Computed properties of Rb2ZnGeSe4 (P42/mcm)

Rb2ZnGeSe4 was built from Rb2ZnGeSe4 (I-42m; itself a constructed crystal) by rearranging the Zn and Ge atoms into a pattern of space group P42/mcm.

HSE06: hybrid DFT (VASP), gave the structure
r2SCAN: meta-GGA DFT (VASP), relaxed for itself

Computing times, on virtual CPUs of a shared Intel Xeon server
Method | k-points | One run
HSE06 (VASP) | 3×2×2 | 5.8 min on 16 CPUs
r2SCAN (VASP) | 4×3×3 | 3.5 min on 6 CPUs
LAK (VASP) | 4×3×3 | 9 min on 2 CPUs
HSE03 (VASP) | 2×2×2 | 2.7 min on 16 CPUs
One run is the wall time to compute the 16-atom cell from scratch, at fixed geometry with those k-points, plus any analysis of its bands, orbitals and charges, which differs between methods. Semilocal runs correct the energies, forces and stresses of HSE06 (VASP) for a coarse k-mesh, and a single run's time leaves them out.

A machine-learned potential finds that this structure, once disturbed, distorts and gains at least 46 meV per atom. The HSE06 k-mesh is coarse, which can put its gap about 0.05 eV off.

The crystal is tetragonal (P42/mcm). Its primitive cell in extended XYZ format, in Å:
16
Lattice="0 0 6.5059 -8.2421 0 0 0 -8.2421 0" pbc="T T T"
Zn 0 0 0
Zn 0 0 3.253
Ge -4.121 -4.121 3.253
Ge -4.121 -4.121 0
Se -6.867 -6.867 4.879
Se -2.86 -2.86 1.626
Se -1.375 -6.867 1.626
Se -5.383 -2.86 4.879
Se -5.383 -5.383 1.626
Se -1.375 -1.375 4.879
Se -6.867 -1.375 1.626
Se -2.86 -5.383 4.879
Rb -4.121 0 0
Rb 0 -4.121 3.253
Rb 0 -4.121 0
Rb -4.121 0 3.253

Band gap (eV): HSE06 gives 1.06, r2SCAN gives 0.46
Formation energy (eV/atom): HSE06 gives −0.765, r2SCAN gives −0.824
Volume per atom (Å³): HSE06 gives 27.62, r2SCAN gives 27.44

In HSE06 the gap is direct in this ordered cell; the valence edge is mainly Se p; the conduction edge is mainly Se p and Ge s. BEEF-vdW typically makes a semiconductor's gap 0.9 eV too narrow. BEEF-vdW in the program VASP disagrees on the band gap, giving 0.17 eV.

At 0 K, the machine-learned potential PET-OMAD-S finds no imaginary vibration in a supercell of 32 atoms. In HSE06 another ordering, of space group I-42m, lies 153 meV/atom lower.